Relaxed crystal structures

Li3Fe3Te2O12 (P1), relaxed in r2SCAN:
{"group": "P1", "cell": {"a": 5.11, "b": 5.514, "c": 7.543, "alpha": 84.22, "beta": 89.96, "gamma": 89.55}, "sites": [["Te", "1a", 0, 0.328, 0.164], ["Te", "1a", 0.5108, 0.8412, 0.6741], ["Fe", "1a", 0.0017, 0.7173, 0.8626], ["Fe", "1a", 0.5086, 0.2279, 0.3651], ["Fe", "1a", 0.0054, 0.736, 0.3745], ["Li", "1a", 0.5097, 0.2639, 0.8771], ["Li", "1a", 0.0039, 0.2859, 0.6668], ["Li", "1a", 0.5067, 0.8121, 0.134], ["O", "1a", 0.293, 0.5019, 0.2649], ["O", "1a", 0.8497, 0.3784, 0.4008], ["O", "1a", 0.8704, 0.6653, 0.1119], ["O", "1a", 0.6938, 0.5486, 0.7486], ["O", "1a", 0.1881, 0.688, 0.6022], ["O", "1a", 0.1346, 0.3609, 0.9316], ["O", "1a", 0.8038, 0.0025, 0.7676], ["O", "1a", 0.3393, 0.8542, 0.8982], ["O", "1a", 0.3671, 0.1582, 0.5984], ["O", "1a", 0.1826, 0.0334, 0.2587], ["O", "1a", 0.6768, 0.1806, 0.1233], ["O", "1a", 0.6638, 0.869, 0.4331]]}

Li3Fe3Te2O12 (P1), relaxed in r2SCAN+U:
{"group": "P1", "cell": {"a": 5.119, "b": 5.524, "c": 7.55, "alpha": 84.26, "beta": 89.95, "gamma": 89.54}, "sites": [["Te", "1a", 0, 0.328, 0.164], ["Te", "1a", 0.5104, 0.8421, 0.6748], ["Fe", "1a", 0.0018, 0.7146, 0.8607], ["Fe", "1a", 0.5083, 0.2251, 0.3644], ["Fe", "1a", 0.0053, 0.7343, 0.3737], ["Li", "1a", 0.5101, 0.2633, 0.8758], ["Li", "1a", 0.0051, 0.2812, 0.666], ["Li", "1a", 0.5063, 0.8083, 0.1319], ["O", "1a", 0.2923, 0.5026, 0.2643], ["O", "1a", 0.851, 0.3779, 0.401], ["O", "1a", 0.8699, 0.6645, 0.1126], ["O", "1a", 0.693, 0.5492, 0.7484], ["O", "1a", 0.1887, 0.6882, 0.6031], ["O", "1a", 0.1344, 0.3606, 0.9319], ["O", "1a", 0.8032, 0.0024, 0.7678], ["O", "1a", 0.3395, 0.854, 0.8987], ["O", "1a", 0.3665, 0.1579, 0.5995], ["O", "1a", 0.1829, 0.0346, 0.2584], ["O", "1a", 0.6777, 0.1807, 0.1232], ["O", "1a", 0.6626, 0.8694, 0.4338]]}

Li3Fe3Te2O12 (P2), relaxed in r2SCAN:
{"group": "P2", "cell": {"a": 4.82, "b": 8.456, "c": 5.072, "beta": 91.39}, "sites": [["Te", "1a", 0, 0, 0], ["Te", "1d", 0.5, 0.4952, 0.5], ["Fe", "1b", 0, 0.799, 0.5], ["Fe", "1d", 0.5, 0.1185, 0.5], ["Fe", "1c", 0.5, 0.6913, 0], ["Li", "1c", 0.5, 0.3062, 0], ["Li", "2e", 0.9371, 0.3339, 0.7348], ["O", "2e", 0.2421, 0.1508, 0.1613], ["O", "2e", 0.2933, 0.5037, 0.1801], ["O", "2e", 0.2189, 0.8321, 0.1696], ["O", "2e", 0.2242, 0.9834, 0.6839], ["O", "2e", 0.2858, 0.3203, 0.629], ["O", "2e", 0.2722, 0.6557, 0.6656]]}

Li3Fe3Te2O12 (P2), relaxed in r2SCAN:
{"group": "P2", "cell": {"a": 4.887, "b": 8.445, "c": 5.074, "beta": 89.59}, "sites": [["Te", "1a", 0, 0, 0], ["Te", "1d", 0.5, 0.5035, 0.5], ["Fe", "1b", 0, 0.7953, 0.5], ["Fe", "1d", 0.5, 0.1139, 0.5], ["Fe", "1c", 0.5, 0.3194, 0], ["Li", "1b", 0, 0.2384, 0.5], ["Li", "1a", 0, 0.6009, 0], ["Li", "1c", 0.5, 0.7197, 0], ["O", "2e", 0.2381, 0.1544, 0.1686], ["O", "2e", 0.2904, 0.4897, 0.188], ["O", "2e", 0.2, 0.835, 0.1722], ["O", "2e", 0.2254, 0.9933, 0.6805], ["O", "2e", 0.3073, 0.318, 0.6622], ["O", "2e", 0.2593, 0.6505, 0.6651]]}

Li3Fe3Te2O12 (P1), relaxed in r2SCAN:
{"group": "P1", "cell": {"a": 5.068, "b": 5.403, "c": 7.429, "alpha": 85.18, "beta": 89.94, "gamma": 90.34}, "sites": [["Te", "1a", 0, 0.336, 0.168], ["Te", "1a", 0.5004, 0.8518, 0.6542], ["Fe", "1a", -0.0012, 0.7437, 0.8691], ["Fe", "1a", 0.0072, 0.3255, 0.6449], ["Fe", "1a", 0.4955, 0.8386, 0.1648], ["Li", "1a", 0.4991, 0.2619, 0.3607], ["Li", "1a", 0.0013, 0.7656, 0.3736], ["Li", "1a", 0.499, 0.286, 0.8823], ["O", "1a", 0.2955, 0.5366, 0.2368], ["O", "1a", 0.8649, 0.3673, 0.4079], ["O", "1a", 0.8294, 0.6692, 0.1001], ["O", "1a", 0.6956, 0.5609, 0.7408], ["O", "1a", 0.177, 0.6804, 0.6149], ["O", "1a", 0.1213, 0.3793, 0.9186], ["O", "1a", 0.8108, 0.0279, 0.7449], ["O", "1a", 0.3555, 0.8686, 0.9036], ["O", "1a", 0.3422, 0.1722, 0.6057], ["O", "1a", 0.188, 0.0435, 0.2363], ["O", "1a", 0.6828, 0.1764, 0.1074], ["O", "1a", 0.6334, 0.8629, 0.4184]]}
